Relaxed structures: Im-3m Ta(100) on I4/mmm WSi2(001)

1 cell of Ta(100) on 1 of WSi2(001), with [010] along [100]; the film is strained by −2.7% and −2.7% in the plane and +3.9% along its normal. The learned potential PET-MAD placed the film on the substrate, for up to three pairs of terminations. DFT then relaxed up to 6 Å on each side of the interface, with the rest of the substrate held and the rest of the film rigid, and the same atoms of each slab alone.

The interface (Si6Ta7W3), relaxed in r2SCAN+rVV10:
16
Lattice="3.2036 0 0 0 3.2036 0 0 0 35.84" pbc="T T F"
Si 1.607 1.6 7.034
W 0.003 3.203 8.311
Si 1.605 1.6 9.561
Si 0.001 3.203 10.867
W 1.602 1.602 12.156
Si 0 0 13.44
Si 1.603 1.601 14.78
W 0.001 3.203 16.079
Si 1.609 1.599 17.434
Ta 0.012 3.199 18.883
Ta 1.614 1.597 20.497
Ta 0.012 3.199 22.172
Ta 1.613 1.597 23.878
Ta 0.009 3.197 25.607
Ta 1.61 1.595 27.317
Ta 0.006 3.199 28.848

The strained slab of Im-3m Ta(100) alone (Ta7), relaxed in r2SCAN+rVV10:
7
Lattice="3.2036 0 0 0 3.2036 0 0 0 23.04" pbc="T T F"
Ta 0.012 3.2 6.515
Ta 1.614 1.598 8.083
Ta 0.013 3.199 9.749
Ta 1.614 1.597 11.517
Ta 0.01 3.198 13.247
Ta 1.611 1.596 14.957
Ta 0.007 3.2 16.488
